Relaxed structures from a DFT study of BuOH adsorbed on bare Mo(110)

They can include metastable forms and reference structures, such as a clean host or a free molecule. Learned potentials proposed many of the starting structures, and made any amorphous part.

A slab (C4H10Mo64O), relaxed in r2SCAN+rVV10 with the first 32 atoms held:
79
Lattice="10.8912 0 0 -3.6304 10.2683 0 0 0 28" pbc="T T F"
Mo 0.908 1.284 5
Mo 3.63 1.284 5
Mo 6.353 1.284 5
Mo 9.076 1.284 5
Mo 0 3.851 5
Mo 2.723 3.851 5
Mo 5.446 3.851 5
Mo 8.168 3.851 5
Mo -0.908 6.418 5
Mo 1.815 6.418 5
Mo 4.538 6.418 5
Mo 7.261 6.418 5
Mo -1.815 8.985 5
Mo 0.908 8.985 5
Mo 3.63 8.985 5
Mo 6.353 8.985 5
Mo 0 0 7.223
Mo 2.723 0 7.223
Mo 5.446 0 7.223
Mo 8.168 0 7.223
Mo -0.908 2.567 7.223
Mo 1.815 2.567 7.223
Mo 4.538 2.567 7.223
Mo 7.261 2.567 7.223
Mo -1.815 5.134 7.223
Mo 0.908 5.134 7.223
Mo 3.63 5.134 7.223
Mo 6.353 5.134 7.223
Mo -2.723 7.701 7.223
Mo 0 7.701 7.223
Mo 2.723 7.701 7.223
Mo 5.446 7.701 7.223
Mo 1.817 6.417 9.449
Mo 0.905 1.285 9.453
Mo 3.628 1.284 9.45
Mo 6.352 1.284 9.457
Mo 9.074 1.283 9.453
Mo 2.724 3.849 9.454
Mo 5.447 3.849 9.451
Mo 0.002 3.854 9.455
Mo 8.17 3.852 9.457
Mo -0.908 6.418 9.456
Mo 4.525 6.427 9.458
Mo 7.262 6.418 9.451
Mo -1.815 8.987 9.45
Mo 0.922 8.974 9.46
Mo 3.63 8.982 9.452
Mo 6.353 8.985 9.454
Mo 0 0.003 11.59
Mo 2.718 0.006 11.585
Mo 5.453 0.02 11.565
Mo 8.182 0.021 11.58
Mo 1.814 2.566 11.591
Mo 4.539 2.569 11.587
Mo 7.262 2.572 11.597
Mo 9.982 2.566 11.594
Mo 0.897 5.112 11.577
Mo 3.627 5.123 11.569
Mo 6.351 5.134 11.588
Mo 9.071 5.131 11.591
Mo -0.008 7.696 11.572
Mo 5.46 7.709 11.572
Mo 8.164 7.701 11.583
Mo 2.73 7.691 11.694
O 2.83 7.764 13.922
H 0.07 7.825 14.094
H 3.16 8.638 14.175
H -1.13 10.016 14.43
H 1.37 9.934 14.466
H 1.796 6.189 14.662
C 1.948 7.232 14.946
C 0.641 7.984 15.028
C 0.786 9.477 15.281
C -0.56 10.18 15.354
H 3.183 0.989 15.481
H 0.035 7.52 15.815
H 2.493 7.269 15.894
H 1.355 9.644 16.203
H -1.167 9.793 16.177

A slab (C4H10Mo64O), relaxed in r2SCAN+rVV10 with the first 32 atoms held:
79
Lattice="10.8912 0 0 -3.6304 10.2683 0 0 0 28" pbc="T T F"
Mo 0.908 1.284 5
Mo 3.63 1.284 5
Mo 6.353 1.284 5
Mo 9.076 1.284 5
Mo 0 3.851 5
Mo 2.723 3.851 5
Mo 5.446 3.851 5
Mo 8.168 3.851 5
Mo -0.908 6.418 5
Mo 1.815 6.418 5
Mo 4.538 6.418 5
Mo 7.261 6.418 5
Mo -1.815 8.985 5
Mo 0.908 8.985 5
Mo 3.63 8.985 5
Mo 6.353 8.985 5
Mo 0 0 7.223
Mo 2.723 0 7.223
Mo 5.446 0 7.223
Mo 8.168 0 7.223
Mo -0.908 2.567 7.223
Mo 1.815 2.567 7.223
Mo 4.538 2.567 7.223
Mo 7.261 2.567 7.223
Mo -1.815 5.134 7.223
Mo 0.908 5.134 7.223
Mo 3.63 5.134 7.223
Mo 6.353 5.134 7.223
Mo -2.723 7.701 7.223
Mo 0 7.701 7.223
Mo 2.723 7.701 7.223
Mo 5.446 7.701 7.223
Mo 6.353 1.284 9.449
Mo 8.169 3.849 9.449
Mo -0.907 6.418 9.448
Mo 0.904 8.986 9.45
Mo 0.908 1.283 9.456
Mo 3.631 1.284 9.459
Mo 9.076 1.282 9.453
Mo -0.001 3.849 9.452
Mo 2.724 3.853 9.454
Mo 5.434 3.86 9.462
Mo 1.828 6.408 9.456
Mo 4.538 6.418 9.451
Mo 7.262 6.417 9.456
Mo -1.817 8.983 9.459
Mo 3.629 8.988 9.45
Mo 6.35 8.982 9.457
Mo 0.002 0.005 11.593
Mo 8.164 0.008 11.587
Mo 4.535 2.549 11.572
Mo 1.801 2.552 11.585
Mo 7.263 2.563 11.585
Mo 9.982 2.566 11.594
Mo -1.807 5.131 11.583
Mo 0.894 5.125 11.569
Mo 6.369 5.132 11.571
Mo -2.714 7.703 11.587
Mo 0.003 7.699 11.591
Mo 2.715 7.712 11.562
Mo 5.447 7.717 11.582
Mo -0.91 10.264 11.596
Mo 1.814 10.266 11.59
Mo 3.634 5.148 11.686
O 3.638 5.029 13.934
H 2.891 4.433 14.093
H 5.141 7.369 14.062
H 6.257 5.172 14.199
H 7.674 7.254 14.546
H 2.862 6.808 14.689
C 3.653 6.089 14.932
C 5.008 6.749 14.968
C 6.181 5.792 15.11
H 8.339 5.832 15.349
C 7.493 6.522 15.342
H 4.995 7.464 15.798
H 5.987 5.081 15.921
H 3.433 5.618 15.894
H 7.481 7.063 16.291

A slab (C4H10Mo64O), relaxed in r2SCAN+rVV10 with the first 32 atoms held:
79
Lattice="10.8912 0 0 -3.6304 10.2683 0 0 0 28" pbc="T T F"
Mo 0.908 1.284 5
Mo 3.63 1.284 5
Mo 6.353 1.284 5
Mo 9.076 1.284 5
Mo 0 3.851 5
Mo 2.723 3.851 5
Mo 5.446 3.851 5
Mo 8.168 3.851 5
Mo -0.908 6.418 5
Mo 1.815 6.418 5
Mo 4.538 6.418 5
Mo 7.261 6.418 5
Mo -1.815 8.985 5
Mo 0.908 8.985 5
Mo 3.63 8.985 5
Mo 6.353 8.985 5
Mo 0 0 7.223
Mo 2.723 0 7.223
Mo 5.446 0 7.223
Mo 8.168 0 7.223
Mo -0.908 2.567 7.223
Mo 1.815 2.567 7.223
Mo 4.538 2.567 7.223
Mo 7.261 2.567 7.223
Mo -1.815 5.134 7.223
Mo 0.908 5.134 7.223
Mo 3.63 5.134 7.223
Mo 6.353 5.134 7.223
Mo -2.723 7.701 7.223
Mo 0 7.701 7.223
Mo 2.723 7.701 7.223
Mo 5.446 7.701 7.223
Mo 3.633 1.275 9.449
Mo 8.173 3.847 9.443
Mo -0.005 3.855 9.442
Mo 0.905 1.284 9.453
Mo 6.345 1.287 9.454
Mo 9.075 1.282 9.452
Mo 5.437 3.849 9.46
Mo 2.73 3.853 9.46
Mo -0.907 6.42 9.452
Mo 1.825 6.413 9.456
Mo 4.533 6.423 9.459
Mo 7.264 6.421 9.451
Mo -1.812 8.988 9.457
Mo 0.91 8.984 9.454
Mo 3.631 8.984 9.456
Mo 6.352 8.983 9.457
Mo 1.776 2.543 11.54
Mo 6.402 5.169 11.535
Mo 5.436 0.019 11.585
Mo 8.163 0.003 11.588
Mo 4.569 2.571 11.629
Mo 7.274 2.581 11.591
Mo 9.964 2.574 11.59
Mo -1.797 5.131 11.593
Mo 0.899 5.127 11.587
Mo 3.586 5.131 11.648
Mo -2.722 7.714 11.591
Mo 0.006 7.7 11.588
Mo 2.735 7.682 11.592
Mo 5.447 7.704 11.6
Mo -0.906 10.261 11.589
Mo 7.257 10.256 11.591
O 4.176 3.836 13.577
H 5.098 4.018 13.84
H 2.347 3.496 14.412
H 3.539 1.359 14.472
H 5.879 2.237 14.785
C 3.38 3.458 14.764
H 1.772 10.113 15.211
C 3.778 2.091 15.255
H 3.537 4.246 15.505
C 5.247 1.958 15.64
C 5.599 0.532 16.039
H 3.139 1.851 16.112
H 6.654 0.441 16.301
H 5.485 2.655 16.452
H 5.005 0.203 16.895

A slab (C4H10Mo64O), relaxed in r2SCAN+rVV10 with the first 32 atoms held:
79
Lattice="10.8912 0 0 -3.6304 10.2683 0 0 0 28" pbc="T T F"
Mo 0.908 1.284 5
Mo 3.63 1.284 5
Mo 6.353 1.284 5
Mo 9.076 1.284 5
Mo 0 3.851 5
Mo 2.723 3.851 5
Mo 5.446 3.851 5
Mo 8.168 3.851 5
Mo -0.908 6.418 5
Mo 1.815 6.418 5
Mo 4.538 6.418 5
Mo 7.261 6.418 5
Mo -1.815 8.985 5
Mo 0.908 8.985 5
Mo 3.63 8.985 5
Mo 6.353 8.985 5
Mo 0 0 7.223
Mo 2.723 0 7.223
Mo 5.446 0 7.223
Mo 8.168 0 7.223
Mo -0.908 2.567 7.223
Mo 1.815 2.567 7.223
Mo 4.538 2.567 7.223
Mo 7.261 2.567 7.223
Mo -1.815 5.134 7.223
Mo 0.908 5.134 7.223
Mo 3.63 5.134 7.223
Mo 6.353 5.134 7.223
Mo -2.723 7.701 7.223
Mo 0 7.701 7.223
Mo 2.723 7.701 7.223
Mo 5.446 7.701 7.223
Mo 6.355 1.284 9.449
Mo 8.169 3.85 9.45
Mo 0.906 8.984 9.448
Mo 0.908 1.288 9.457
Mo 3.631 1.281 9.454
Mo 9.077 1.284 9.453
Mo -0.003 3.851 9.452
Mo 2.724 3.85 9.453
Mo 5.432 3.857 9.461
Mo -0.907 6.419 9.451
Mo 1.827 6.407 9.457
Mo 4.536 6.417 9.453
Mo 7.262 6.418 9.458
Mo -1.814 8.987 9.459
Mo 3.632 8.986 9.451
Mo 6.353 8.984 9.457
Mo 8.166 0.001 11.594
Mo 1.796 2.56 11.574
Mo 4.544 2.553 11.578
Mo 7.271 2.566 11.583
Mo 9.974 2.567 11.589
Mo -1.814 5.134 11.59
Mo 0.896 5.137 11.571
Mo 6.369 5.144 11.569
Mo -2.723 7.701 11.595
Mo 0.002 7.701 11.588
Mo 2.728 7.719 11.567
Mo 5.45 7.715 11.59
Mo -0.907 10.258 11.588
Mo 1.82 10.262 11.582
Mo 7.254 10.262 11.59
Mo 3.629 5.129 11.685
H 4.459 2.517 13.948
O 3.599 5.171 13.967
H 3.759 6.121 14.081
H 2.056 2.998 14.202
H 2.833 0.58 14.467
H 5.487 4.612 14.655
C 4.095 2.981 14.889
C 4.433 4.447 14.913
C 2.623 2.647 15.081
H 1.333 0.916 15.332
C 2.396 1.158 15.291
H 4.699 2.5 15.667
H 2.221 3.217 15.926
H 4.23 4.868 15.902
H 2.867 0.815 16.215

A slab (C4H10Mo64O), relaxed in r2SCAN+rVV10 with the first 32 atoms held:
79
Lattice="10.8912 0 0 -3.6304 10.2683 0 0 0 28" pbc="T T F"
Mo 0.908 1.284 5
Mo 3.63 1.284 5
Mo 6.353 1.284 5
Mo 9.076 1.284 5
Mo 0 3.851 5
Mo 2.723 3.851 5
Mo 5.446 3.851 5
Mo 8.168 3.851 5
Mo -0.908 6.418 5
Mo 1.815 6.418 5
Mo 4.538 6.418 5
Mo 7.261 6.418 5
Mo -1.815 8.985 5
Mo 0.908 8.985 5
Mo 3.63 8.985 5
Mo 6.353 8.985 5
Mo 0 0 7.223
Mo 2.723 0 7.223
Mo 5.446 0 7.223
Mo 8.168 0 7.223
Mo -0.908 2.567 7.223
Mo 1.815 2.567 7.223
Mo 4.538 2.567 7.223
Mo 7.261 2.567 7.223
Mo -1.815 5.134 7.223
Mo 0.908 5.134 7.223
Mo 3.63 5.134 7.223
Mo 6.353 5.134 7.223
Mo -2.723 7.701 7.223
Mo 0 7.701 7.223
Mo 2.723 7.701 7.223
Mo 5.446 7.701 7.223
Mo 7.262 6.416 9.45
Mo 0.904 1.286 9.456
Mo 3.633 1.282 9.45
Mo 6.351 1.284 9.452
Mo 9.08 1.283 9.458
Mo 2.722 3.847 9.457
Mo 8.171 3.848 9.453
Mo -0.003 3.853 9.458
Mo 5.444 3.851 9.452
Mo -0.908 6.419 9.452
Mo 1.813 6.415 9.461
Mo 4.538 6.419 9.458
Mo -1.818 8.989 9.451
Mo 0.908 8.984 9.454
Mo 3.63 8.988 9.46
Mo 6.355 8.982 9.451
Mo 2.732 0 11.583
Mo 5.438 0 11.591
Mo -0.913 2.588 11.614
Mo 1.835 2.574 11.57
Mo 4.543 2.568 11.591
Mo 7.247 2.57 11.577
Mo 0.914 5.147 11.586
Mo 3.632 5.137 11.594
Mo 6.356 5.134 11.594
Mo -1.821 5.152 11.582
Mo -0.002 7.704 11.591
Mo 2.723 7.698 11.596
Mo 5.443 7.685 11.578
Mo 8.168 7.691 11.583
Mo -3.615 10.25 11.608
Mo 4.517 10.263 11.573
H 0.106 0.179 13.712
H -0.314 2.577 13.766
H 5.637 10.191 14.2
H 8.909 2.383 14.398
C 10.294 0.018 14.591
C 9.956 2.501 14.699
H 6.967 8.385 14.718
H -1.101 4.653 14.877
O 7.062 9.152 15.3
C 10.425 1.26 15.443
C -0.747 3.8 15.462
H 0.306 3.968 15.696
H 0.578 1.372 15.754
H 9.829 1.123 16.351
H -1.306 3.779 16.4

A slab (C4H10Mo64O), relaxed in rev-vdW-DF2 with the first 32 atoms held:
79
Lattice="10.9054 0 0 -3.6351 10.2817 0 0 0 28.0364" pbc="T T F"
Mo 0.909 1.286 5.007
Mo 3.635 1.286 5.007
Mo 6.361 1.286 5.007
Mo 9.088 1.286 5.007
Mo 0 3.856 5.007
Mo 2.727 3.856 5.007
Mo 5.453 3.856 5.007
Mo 8.179 3.856 5.007
Mo -0.909 6.426 5.007
Mo 1.817 6.426 5.007
Mo 4.544 6.426 5.007
Mo 7.27 6.426 5.007
Mo -1.817 8.997 5.007
Mo 0.909 8.997 5.007
Mo 3.635 8.997 5.007
Mo 6.361 8.997 5.007
Mo 0 0 7.232
Mo 2.727 0 7.232
Mo 5.453 0 7.232
Mo 8.179 0 7.232
Mo -0.909 2.57 7.232
Mo 1.817 2.57 7.232
Mo 4.544 2.57 7.232
Mo 7.27 2.57 7.232
Mo -1.817 5.141 7.232
Mo 0.909 5.141 7.232
Mo 3.635 5.141 7.232
Mo 6.361 5.141 7.232
Mo -2.727 7.711 7.232
Mo 0 7.711 7.232
Mo 2.727 7.711 7.232
Mo 5.453 7.711 7.232
Mo 0.906 1.287 9.463
Mo 3.633 1.286 9.46
Mo 6.361 1.286 9.467
Mo 9.086 1.284 9.463
Mo 0.002 3.859 9.465
Mo 2.727 3.854 9.464
Mo 5.455 3.855 9.461
Mo 8.181 3.856 9.467
Mo -0.911 6.426 9.466
Mo 1.819 6.426 9.46
Mo 4.53 6.436 9.47
Mo 7.27 6.426 9.461
Mo -1.818 8.998 9.46
Mo 0.923 8.985 9.47
Mo 3.635 8.993 9.464
Mo 6.362 8.997 9.466
Mo 0.001 0.003 11.604
Mo 2.722 0.005 11.595
Mo 5.46 0.021 11.58
Mo 8.191 0.02 11.595
Mo 1.817 2.568 11.604
Mo 4.544 2.572 11.601
Mo 7.271 2.575 11.609
Mo 9.995 2.569 11.606
Mo 0.898 5.12 11.592
Mo 3.631 5.129 11.582
Mo 6.36 5.14 11.6
Mo 9.083 5.139 11.604
Mo -0.007 7.707 11.584
Mo 5.469 7.719 11.586
Mo 8.176 7.712 11.597
Mo 2.731 7.703 11.703
O 2.861 7.791 13.94
H 0.093 7.878 14.147
H 3.177 8.69 14.166
H 1.383 9.993 14.514
H -1.126 10.089 14.573
H 1.82 6.217 14.7
C 1.982 7.267 14.983
C 0.676 8.027 15.084
C 0.827 9.522 15.351
C -0.52 10.227 15.487
H 3.239 1.026 15.639
H 2.547 7.301 15.929
H 0.074 7.553 15.88
H 1.436 9.681 16.26
H -1.1 9.821 16.33

A slab (C4H10Mo64O), relaxed in vdW-DF2 with the first 32 atoms held:
79
Lattice="11.1831 0 0 -3.7277 10.5435 0 0 0 28.7504" pbc="T T F"
Mo 0.932 1.318 5.134
Mo 3.727 1.318 5.134
Mo 6.523 1.318 5.134
Mo 9.319 1.318 5.134
Mo 0 3.954 5.134
Mo 2.796 3.954 5.134
Mo 5.592 3.954 5.134
Mo 8.387 3.954 5.134
Mo -0.932 6.59 5.134
Mo 1.864 6.59 5.134
Mo 4.66 6.59 5.134
Mo 7.456 6.59 5.134
Mo -1.864 9.226 5.134
Mo 0.932 9.226 5.134
Mo 3.727 9.226 5.134
Mo 6.523 9.226 5.134
Mo 0 0 7.417
Mo 2.796 0 7.417
Mo 5.592 0 7.417
Mo 8.387 0 7.417
Mo -0.932 2.636 7.417
Mo 1.864 2.636 7.417
Mo 4.66 2.636 7.417
Mo 7.456 2.636 7.417
Mo -1.864 5.272 7.417
Mo 0.932 5.272 7.417
Mo 3.727 5.272 7.417
Mo 6.523 5.272 7.417
Mo -2.796 7.907 7.417
Mo 0 7.907 7.417
Mo 2.796 7.907 7.417
Mo 5.592 7.907 7.417
Mo 0.929 1.319 9.709
Mo 3.725 1.319 9.704
Mo 6.522 1.32 9.711
Mo 9.317 1.316 9.708
Mo 0.003 3.957 9.71
Mo 2.797 3.952 9.709
Mo 5.594 3.954 9.706
Mo 8.389 3.954 9.711
Mo -0.934 6.59 9.71
Mo 1.866 6.59 9.706
Mo 4.644 6.601 9.716
Mo 7.455 6.589 9.705
Mo -1.865 9.228 9.704
Mo 0.948 9.213 9.715
Mo 3.726 9.22 9.712
Mo 6.525 9.226 9.71
Mo 0.003 0.004 11.902
Mo 2.793 0.003 11.892
Mo 5.597 0.025 11.873
Mo 8.401 0.022 11.892
Mo 1.864 2.632 11.902
Mo 4.66 2.636 11.9
Mo 7.457 2.641 11.904
Mo 10.249 2.635 11.905
Mo 0.92 5.25 11.89
Mo 3.722 5.259 11.878
Mo 6.522 5.271 11.897
Mo 9.314 5.27 11.9
Mo -0.011 7.901 11.873
Mo 5.611 7.917 11.881
Mo 8.385 7.909 11.896
Mo 2.797 7.9 12.011
O 2.927 8.004 14.344
H 3.281 8.872 14.607
H 0.171 8.029 14.741
H 1.968 6.386 15.152
H 1.427 10.169 15.189
H -1.083 10.227 15.304
C 2.113 7.424 15.449
C 0.781 8.147 15.647
C 0.903 9.643 15.998
C -0.47 10.311 16.206
H 2.733 7.459 16.348
H 3.368 0.829 16.435
H 0.245 7.62 16.447
H 1.515 9.76 16.901
H -1.016 9.839 17.027
